Relaxed surfaces of Cs4TlBr6 (P4/mnc)

Miller indices refer to the conventional cell with roughly a = 9.9 Å, c = 10.0 Å. A slab's termination, or an adsorbate's site, needn't be the most stable one. Unless it was free, the lattice is the bulk crystal's, which may come from another functional.

A (111) slab (72 Br, 48 Cs and 12 Tl atoms), relaxed in r2SCAN+rVV10 with the first 54 atoms held:
132
Lattice="13.4546 0 0 -0.0665 23.3392 0 0 0 32.8692" pbc="T T F"
Br 2.104 7.53 13.315
Br 8.798 19.2 13.315
Cs 0.682 4.29 13.392
Cs 7.376 15.96 13.392
Tl 0.033 0.02 13.686
Tl 6.727 11.689 13.686
Cs 6.078 7.419 13.981
Cs 12.772 19.089 13.981
Br 4.657 4.179 14.058
Br 11.351 15.849 14.058
Br 8.831 9.539 14.732
Br 2.071 21.208 14.732
Br 8.797 5.099 14.761
Br 2.036 16.769 14.761
Cs 4.061 0.821 15.059
Cs 12.806 8.949 15.06
Cs 10.755 12.491 15.059
Cs 6.045 20.618 15.06
Br 7.579 1.021 15.389
Br 4.691 10.51 15.363
Br 0.819 12.691 15.389
Br 11.385 22.179 15.363
Br 0.852 1.976 16.063
Cs 10.788 2.355 16.14
Br 7.546 13.646 16.063
Cs 4.028 14.024 16.14
Tl 6.761 3.916 16.435
Tl 0 15.586 16.435
Cs 2.733 5.478 16.729
Cs 9.427 17.148 16.729
Br 12.669 5.857 16.806
Br 5.908 17.526 16.806
Br 5.942 6.812 17.48
Br 2.07 8.992 17.507
Br 12.636 18.481 17.48
Br 8.764 20.662 17.507
Cs 9.46 7.011 17.811
Cs 7.41 10.554 17.809
Cs 2.699 18.681 17.811
Cs 0.649 22.223 17.809
Br 4.724 2.733 18.108
Br 11.384 9.964 18.137
Br 11.418 14.403 18.108
Br 4.623 21.633 18.137
Br 8.864 3.653 18.811
Br 2.104 15.323 18.811
Cs 7.443 0.414 18.888
Cs 0.682 12.083 18.888
Tl 0.033 7.813 19.183
Tl 6.727 19.482 19.183
Cs 12.839 3.542 19.477
Cs 6.078 15.212 19.477
Br 11.417 0.303 19.554
Br 4.657 11.972 19.554
Tl 7.389 4.168 7.998
Cs 13.25 11.522 8.409
Cs 6.409 22.98 8.423
Br 11.815 8.146 8.804
Br 4.979 19.744 8.848
Br 9.179 1.829 9.012
Br 5.148 2.838 9.182
Br 2.74 13.081 9.311
Br 2.176 8.856 9.582
Cs 6.275 12.992 9.612
Br 8.813 20.493 9.599
Cs 12.975 1.276 9.728
Br 11.414 14.104 9.73
Cs 10.782 4.846 9.798
Cs 3.732 16.432 9.799
Br 0.767 5.216 9.975
Br 7.353 16.826 9.977
Br 7.609 5.989 10.512
Cs 10.869 17.501 10.556
Cs 4.108 5.915 10.717
Tl 0.14 7.825 10.941
Br 0.858 17.835 10.928
Tl 6.795 19.421 10.964
Cs 9.36 9.264 11.207
Cs 2.524 20.99 11.24
Br 12.469 21.493 11.152
Br 5.892 9.856 11.299
Br 2.33 1.334 11.806
Br 12.774 10.435 11.832
Br 6.01 22.117 11.836
Br 8.825 12.821 12.031
Cs 0.624 14.506 12.115
Cs 7.42 2.793 12.217
Cs 2.76 11.012 12.445
Br 11.217 2.465 12.519
Cs 9.465 22.637 12.52
Br 11.683 6.777 12.556
Br 4.679 13.954 12.628
Br 4.88 18.424 12.563
Br 2.082 5.548 20.241
Br 1.881 1.078 20.306
Br 8.533 12.725 20.313
Br 8.998 17.037 20.35
Cs 10.683 20.205 20.35
Cs 4.001 8.49 20.424
Cs 12.795 16.709 20.653
Cs 6.137 4.997 20.754
Br 11.39 6.681 20.838
Br 7.441 9.068 21.037
Br 0.684 20.725 21.033
Br 4.43 18.168 21.064
Br 0.868 9.647 21.57
Cs 4.17 21.851 21.629
Cs 10.855 10.238 21.662
Br 7.68 21.348 21.718
Tl 13.42 0.082 21.905
Br 5.903 1.667 21.942
Tl 6.621 11.677 21.929
Cs 2.652 13.587 22.152
Cs 9.347 2.001 22.314
Br 12.606 13.514 22.357
Br 12.863 2.677 22.893
Br 5.993 14.287 22.894
Cs 3.029 3.07 23.07
Br 8.801 5.398 23.141
Cs 9.433 14.656 23.071
Cs 7.24 18.226 23.141
Cs 0.485 6.51 23.257
Br 4.585 10.647 23.287
Br 11.336 22.349 23.271
Br 4.02 6.421 23.559
Br 1.612 16.664 23.688
Br 11.036 17.673 23.857
Br 1.716 23.097 24.021
Br 8.401 11.357 24.066
Cs 0.286 19.862 24.446
Cs 6.965 7.981 24.461
Tl 12.826 15.334 24.871

A (101) slab (48 Br, 32 Cs and 8 Tl atoms), relaxed in r2SCAN+rVV10 with the first 48 atoms held:
88
Lattice="9.5363 0 0 0 13.4546 0 0 0 41.962" pbc="T T F"
Cs 1.448 0.616 13.594
Cs 3.32 7.343 13.594
Cs 8.088 6.012 14.916
Cs 6.216 12.739 14.916
Br 8.381 2.037 15.524
Br 5.923 8.765 15.524
Br 4.766 4.624 15.568
Br 0.002 11.352 15.568
Br 2.968 0.752 16.803
Br 1.8 7.48 16.803
Cs 1.446 3.961 16.959
Cs 3.322 10.689 16.959
Tl 4.768 6.661 17.618
Tl 0 13.388 17.618
Cs 6.214 2.633 18.277
Cs 8.09 9.36 18.277
Br 7.737 5.842 18.433
Br 6.568 12.569 18.433
Br 9.534 1.97 19.668
Br 3.613 4.557 19.712
Br 4.77 8.697 19.668
Br 1.155 11.284 19.712
Cs 3.32 0.583 20.32
Cs 1.448 7.31 20.32
Cs 6.216 5.978 21.642
Cs 8.088 12.706 21.642
Br 5.923 2.004 22.25
Br 0.002 4.591 22.294
Br 8.381 8.731 22.25
Br 4.766 11.318 22.294
Br 1.8 0.719 23.529
Br 2.968 7.446 23.529
Cs 3.322 3.928 23.684
Cs 1.446 10.655 23.684
Tl 0 6.628 24.344
Tl 4.768 13.355 24.344
Cs 8.09 2.6 25.003
Cs 6.214 9.327 25.003
Br 6.568 5.809 25.159
Br 7.737 12.536 25.159
Br 4.77 1.937 26.394
Br 1.155 4.524 26.438
Br 9.534 8.664 26.394
Br 3.613 11.251 26.438
Cs 1.448 0.549 27.046
Cs 3.32 7.277 27.046
Cs 8.088 5.945 28.368
Cs 6.216 12.672 28.368
Cs 6.253 6.082 8.277
Cs 8.052 12.809 8.277
Br 5.898 2.116 8.896
Br 8.406 8.843 8.896
Br 9.465 4.702 8.979
Br 4.84 11.429 8.979
Br 1.774 0.74 10.021
Br 2.994 7.467 10.021
Cs 3.239 3.952 10.374
Cs 1.529 10.68 10.374
Tl 4.683 0.116 10.874
Tl 0.085 6.843 10.874
Cs 8.024 2.756 11.711
Br 6.528 5.963 11.712
Cs 6.28 9.484 11.711
Br 7.776 12.69 11.712
Br 4.73 2.064 13.059
Br 1.16 4.599 13.079
Br 0.038 8.792 13.059
Br 3.608 11.326 13.079
Br 8.376 1.962 28.883
Br 4.806 4.497 28.903
Br 5.928 8.69 28.883
Br 9.498 11.224 28.903
Br 3.008 0.598 30.25
Cs 1.512 3.804 30.251
Br 1.76 7.325 30.25
Cs 3.256 10.532 30.251
Tl 4.853 6.445 31.088
Tl 9.451 13.172 31.088
Cs 6.297 2.608 31.587
Cs 8.008 9.335 31.587
Br 7.761 5.821 31.941
Br 6.543 12.548 31.941
Br 0.071 1.859 32.983
Br 4.697 8.586 32.983
Br 3.638 4.445 33.065
Br 1.13 11.172 33.065
Cs 3.284 0.479 33.686
Cs 1.484 7.206 33.686

A (211) slab (72 Br, 48 Cs and 12 Tl atoms), relaxed in r2SCAN+rVV10 with the first 56 atoms held:
132
Lattice="13.4546 0 0 -0.0665 16.4892 0 0 0 39.3024" pbc="T T F"
Cs 2.699 7.975 14.79
Br 8.797 1.701 15.167
Cs 6.078 4.148 15.205
Br 8.764 9.944 15.164
Br 0.786 14.812 15.354
Cs 10.722 15.143 15.553
Cs 0.649 11.315 15.97
Br 4.623 10.649 16.082
Tl 6.761 0.028 16.351
Tl 6.727 8.273 16.351
Br 8.831 5.897 16.62
Cs 12.806 5.231 16.733
Cs 2.733 1.402 17.149
Br 12.669 1.734 17.348
Br 4.691 6.602 17.538
Cs 7.376 12.397 17.497
Br 4.658 14.844 17.535
Cs 10.755 8.571 17.912
Br 11.351 12.071 18.088
Br 5.942 2.409 18.302
Br 0.819 8.649 18.29
Br 8.798 15.477 18.504
Cs 9.46 2.488 18.68
Br 2.07 4.457 19.054
Br 2.036 12.704 19.057
Cs 12.772 15.15 19.095
Br 7.546 9.325 19.244
Cs 4.028 9.656 19.443
Cs 7.41 5.828 19.86
Br 11.384 5.162 19.972
Tl 0.033 2.786 20.241
Tl 0 11.03 20.241
Br 2.137 0.41 20.51
Cs 6.045 16.233 20.622
Cs 9.427 12.405 21.039
Br 5.908 12.736 21.238
Br 11.451 1.115 21.428
Cs 0.682 6.91 21.387
Br 11.418 9.357 21.425
Cs 4.061 3.084 21.802
Br 4.657 6.584 21.978
Br 7.579 3.162 22.18
Br 12.636 13.412 22.191
Br 2.104 9.99 22.394
Cs 2.699 13.49 22.57
Br 8.797 7.217 22.947
Br 8.764 15.459 22.944
Cs 6.078 9.663 22.985
Br 0.852 3.838 23.134
Cs 10.788 4.169 23.333
Cs 0.716 0.34 23.749
Br 4.623 16.164 23.862
Tl 6.761 5.543 24.131
Tl 6.727 13.788 24.131
Br 8.831 11.412 24.4
Cs 12.806 10.746 24.512
Br 4.394 4.647 8.114
Cs 1.142 5.842 8.396
Tl 6.475 2.485 8.483
Tl 7.087 11.557 8.565
Br 9.487 0.096 9.026
Cs 12.946 16.487 8.98
Br 4.557 10.253 9.085
Cs 3.145 13.471 9.172
Br 4.44 0.643 9.595
Br 13.03 13.046 9.873
Cs 5.972 7.168 10.006
Br 11.55 6.508 10.118
Br 0.453 3.019 10.406
Cs 10.415 3.158 10.549
Br 8.668 9.866 10.556
Br 6.145 13.563 10.735
Cs 9.581 13.429 10.895
Br 2.461 7.353 11.222
Cs 12.838 9.605 11.211
Br 7.144 3.955 11.329
Cs 3.682 3.608 11.577
Br 1.948 15.63 11.674
Cs 7.304 0.333 11.925
Br 11.618 15.957 12.26
Tl 0.04 5.615 12.551
Br 2 11.763 12.595
Tl 0.131 13.905 12.594
Cs 6.05 10.742 12.783
Cs 9.479 6.963 13.12
Br 11.68 12.261 13.545
Br 5.96 7.307 13.589
Cs 0.483 1.653 13.837
Br 11.214 3.888 13.843
Br 4.65 1.029 14.192
Cs 4.14 14.05 14.158
Br 7.624 14.137 14.36
Br 12.598 8.173 14.486
Br 2.329 4.433 14.817
Cs 2.703 6.828 24.935
Br 12.67 7.288 25.143
Cs 7.421 1.416 25.297
Br 4.772 3.877 25.349
Br 4.717 12.138 25.302
Cs 10.764 14.081 25.657
Br 11.513 1.074 26.029
Br 5.905 7.783 26.006
Br 8.862 4.503 26.208
Br 0.763 14.352 26.296
Cs 9.418 8.038 26.436
Br 1.913 1.606 26.822
Cs 12.916 4.237 26.79
Br 1.833 9.794 26.929
Br 7.598 14.827 26.969
Cs 4.077 15.226 27.265
Br 11.552 10.52 27.842
Cs 7.4 11.382 27.802
Tl 0.038 0.13 28.151
Tl -0.002 8.271 28.19
Br 2.172 6.099 28.409
Cs 6.364 5.213 28.56
Cs 9.475 1.675 28.93
Br 5.935 1.562 29.001
Br 11.584 6.624 29.059
Br 11.517 15.042 29.086
Cs 0.753 12.51 29.411
Cs 4.094 8.987 29.544
Br 7.508 8.397 29.61
Br 4.398 12.463 29.55
Br 12.822 2.3 29.737
Cs 2.819 2.881 30.022
Br 1.892 15.867 30.02
Br 9.485 4.872 30.275
Br 9.334 12.71 30.526
Cs 6.675 14.854 30.576
Br 0.673 9.207 30.756
Cs 10.42 9.42 31.145
